Relaxed surfaces of Ba3Sn2N2 (P21/m)

Miller indices refer to the conventional cell with roughly a = 10.0 Å, b = 4.2 Å, c = 10.5 Å, beta = 112.5°. A slab's termination, or an adsorbate's site, needn't be the most stable one. Unless it was free, the lattice is the bulk crystal's, which may come from another functional.

A (20-1) slab (18 Ba, 12 N and 12 Sn atoms), relaxed in r2SCAN:
42
Lattice="4.215 0 0 0 19.517 0 0 0 29.4221" pbc="T T F"
Ba 3.161 6.618 8.084
Ba 1.054 10.499 8.388
Sn 3.161 13.253 8.915
Sn 1.054 0.555 9.084
N 1.054 5.028 9.072
Ba 1.054 15.983 9.39
N 1.054 8.17 9.529
Ba 3.161 3.418 9.927
N 3.161 11.353 9.87
Sn 3.161 18.75 10.346
N 3.161 14.572 10.596
Sn 1.054 6.359 10.68
Ba 3.161 9.116 11.243
Ba 1.054 12.856 11.656
Ba 3.161 15.965 12.964
Ba 1.054 0.13 13.238
Sn 3.161 2.967 13.761
N 1.054 14.177 14.038
Sn 1.054 9.935 14.12
Ba 1.054 5.779 14.208
N 1.054 17.377 14.61
N 3.161 1.146 14.812
Ba 3.161 12.744 15.214
Sn 3.161 8.587 15.303
N 3.161 4.346 15.384
Sn 1.054 15.555 15.662
Ba 3.161 18.393 16.185
Ba 1.054 2.557 16.458
Ba 3.161 5.667 17.766
Ba 1.054 9.407 18.179
Sn 3.161 12.164 18.743
N 1.054 3.95 18.827
Sn 1.054 19.289 19.076
Ba 1.054 15.105 19.495
N 1.054 7.169 19.552
N 3.161 10.353 19.893
Ba 3.161 2.54 20.032
Sn 3.161 17.968 20.338
N 3.161 13.495 20.35
Sn 1.054 5.27 20.507
Ba 3.161 8.023 21.034
Ba 1.054 11.905 21.338

A (30-1) slab (48 Ba, 32 N and 32 Sn atoms), relaxed in r2SCAN:
112
Lattice="8.43 0 0 0 29.2031 0 0 0 28.8262" pbc="T T F"
Ba 5.275 5.193 7.669
Sn 2.884 2.806 7.934
Sn 7.665 2.805 7.938
Ba 5.275 0.125 7.978
Ba 1.061 5.68 7.979
Ba 1.059 29.154 7.968
Sn 3.949 8.446 8.331
Sn 6.596 8.457 8.319
Ba 3.17 25.395 8.384
Ba 7.382 25.376 8.38
N 3.121 1.166 9.272
N 7.428 1.167 9.277
N 3.128 4.487 9.278
N 7.424 4.486 9.283
N 1.063 27.145 9.524
N 5.271 27.212 9.507
N 1.048 23.992 9.648
N 5.282 24.03 9.62
Sn 1.08 19.653 10.328
Sn 5.25 19.652 10.321
Ba 5.273 2.988 10.656
Ba 1.062 2.955 10.775
Ba 3.167 22.596 10.754
Ba 7.377 22.589 10.767
Sn 1.058 25.588 10.993
Sn 5.276 25.627 10.969
Ba 3.157 28.415 11.029
Ba 7.391 28.416 11.028
Ba 1.061 10.037 11.057
Ba 5.277 15.672 11.232
Ba 5.274 10.134 11.271
Sn 3.103 12.916 11.269
Sn 7.446 12.906 11.25
Ba 1.056 15.712 11.251
Ba 3.243 6.305 11.384
Ba 7.304 6.308 11.382
Sn 7.377 18.58 11.782
Sn 3.169 18.61 11.872
N 3.092 11.254 12.558
N 7.457 11.251 12.555
N 7.385 14.532 12.63
N 5.274 4.762 12.723
N 1.059 7.959 12.669
N 3.161 14.534 12.668
N 1.058 4.695 12.82
N 5.274 8.025 12.889
Sn 1.07 0.558 13.711
Sn 5.263 0.572 13.678
Ba 1.051 12.915 14.011
Ba 5.283 12.972 13.995
Sn 1.061 6.384 14.08
Ba 3.167 3.527 14.229
Ba 7.38 3.526 14.215
Sn 5.271 6.361 14.163
Ba 3.127 9.229 14.243
Ba 7.423 9.227 14.242
Ba 1.018 19.961 14.528
Ba 5.314 19.958 14.527
Ba 5.274 25.66 14.541
Sn 3.17 22.826 14.607
Ba 1.06 25.661 14.555
Sn 7.379 22.804 14.69
Ba 3.158 16.216 14.775
Ba 7.389 16.272 14.759
Sn 3.177 28.615 15.092
Sn 7.371 28.629 15.059
N 3.166 21.163 15.881
N 7.383 24.492 15.95
N 3.167 24.425 16.047
N 1.056 14.655 16.14
N 5.28 14.654 16.102
N 7.382 21.228 16.101
N 0.984 17.936 16.215
N 5.348 17.934 16.212
Sn 5.272 10.577 16.898
Sn 1.064 10.608 16.988
Ba 1.137 22.879 17.388
Ba 5.197 22.883 17.386
Ba 3.163 13.515 17.538
Ba 7.384 13.475 17.519
Sn 0.995 16.281 17.52
Sn 5.337 16.271 17.502
Ba 3.166 19.053 17.499
Ba 1.049 0.772 17.742
Ba 5.284 0.772 17.741
Ba 7.379 19.15 17.713
Sn 3.165 3.56 17.801
Sn 7.383 3.599 17.777
Ba 1.063 6.599 18.003
Ba 5.273 6.591 18.016
Ba 7.379 26.232 17.995
Ba 3.168 26.199 18.114
Sn 3.191 9.535 18.449
Sn 7.361 9.534 18.442
N 3.158 5.157 19.15
N 7.393 5.195 19.122
N 7.378 2.042 19.246
N 3.17 1.976 19.263
N 1.017 24.701 19.487
N 5.312 24.7 19.492
N 1.013 28.021 19.493
N 5.319 28.022 19.498
Ba 1.059 3.811 20.39
Ba 5.27 3.792 20.386
Sn 4.491 20.741 20.439
Sn 1.845 20.73 20.451
Ba 7.382 0.033 20.802
Ba 7.38 23.507 20.791
Sn 0.776 26.382 20.832
Sn 5.556 26.382 20.836
Ba 3.166 29.062 20.792
Ba 3.166 23.995 21.101

A (100) slab (24 Ba, 16 N and 16 Sn atoms), relaxed in r2SCAN:
56
Lattice="8.43 0 0 0 10.507 0 0 0 32.5439" pbc="T T F"
Sn 3.954 6.196 7.872
Sn 6.593 6.195 7.87
Ba 5.273 2.867 8.228
Ba 1.058 3.415 8.373
Sn 2.891 0.684 9.258
Sn 7.655 0.685 9.26
N 3.121 2.715 9.97
N 7.424 2.716 9.965
Ba 1.057 8.398 9.991
Ba 5.274 8.695 10.147
N 3.065 10.104 11.059
N 7.48 10.111 11.065
Ba 3.248 5.022 11.426
Ba 7.301 5.02 11.428
Ba 5.271 1.659 11.778
Ba 1.059 1.629 11.912
N 1.055 6.965 12.143
N 5.277 7.151 12.326
N 5.275 3.981 13.185
Ba 3.119 8.679 13.248
N 1.049 3.93 13.347
Ba 7.428 8.682 13.251
Sn 1.057 5.927 13.973
Sn 5.274 5.945 14.037
Ba 3.169 3.291 15.019
Ba 7.379 3.29 15.035
Sn 1.08 0.308 15.433
Sn 5.255 0.296 15.368
Sn 3.188 10.211 17.123
Sn 7.364 10.199 17.058
Ba 1.065 7.217 17.456
Ba 5.275 7.216 17.472
Sn 3.169 4.562 18.454
Sn 7.387 4.58 18.518
N 7.395 6.577 19.144
Ba 1.016 1.825 19.24
Ba 5.325 1.828 19.243
N 3.168 6.526 19.306
N 3.166 3.356 20.165
N 7.388 3.542 20.348
Ba 7.385 8.878 20.579
Ba 3.173 8.848 20.713
Ba 1.143 5.487 21.063
Ba 5.195 5.485 21.065
N 0.963 0.396 21.426
N 5.378 0.403 21.432
Ba 3.169 1.812 22.344
Ba 7.386 2.109 22.5
N 1.019 7.792 22.526
N 5.322 7.792 22.521
Sn 0.789 9.822 23.231
Sn 5.553 9.823 23.233
Ba 7.385 7.092 24.118
Ba 3.171 7.64 24.263
Sn 1.85 4.312 24.621
Sn 4.49 4.311 24.619

A (101) slab (12 Ba, 8 N and 8 Sn atoms), relaxed in r2SCAN:
28
Lattice="4.215 0 0 0 17.0284 0 0 0 27.2345" pbc="T T F"
Ba 1.054 15.429 8.121
Ba 3.161 5.44 9.088
N 1.054 3.826 9.391
N 3.161 15.996 9.574
Ba 3.161 1.715 9.793
Sn 1.054 8.406 9.794
Sn 3.161 13.885 10.21
Sn 1.054 3.818 11.476
Sn 3.161 8.995 11.542
N 1.054 1.714 11.846
Ba 1.054 16.033 11.939
Ba 1.054 11.973 12.28
N 3.161 14.001 12.307
Ba 1.054 6.744 13.535
Ba 3.161 2.09 13.699
N 1.054 11.862 14.927
Ba 3.161 13.89 14.955
Ba 3.161 9.83 15.296
N 3.161 7.121 15.389
Sn 1.054 16.868 15.692
Sn 3.161 5.017 15.758
Sn 1.054 11.978 17.024
Sn 3.161 0.429 17.441
Ba 1.054 7.119 17.441
N 1.054 9.867 17.661
N 3.161 5.008 17.844
Ba 1.054 3.395 18.147
Ba 3.161 10.434 19.114
